Relaxed crystal structures

MnPd3Ge2 (Pmc21), relaxed in r2SCAN:
{"group": "Pmc2_1", "cell": {"a": 3.188, "b": 8.281, "c": 6.929}, "sites": [["Mn", "2a", 0, 0.4124, 0.03], ["Pd", "2a", 0, 0.8482, 0.1147], ["Ge", "2a", 0, 0.8872, 0.7643], ["Pd", "2b", 0.5, 0.1349, 0.9804], ["Pd", "2b", 0.5, 0.651, 0.8459], ["Ge", "2b", 0.5, 0.633, 0.2213]]}
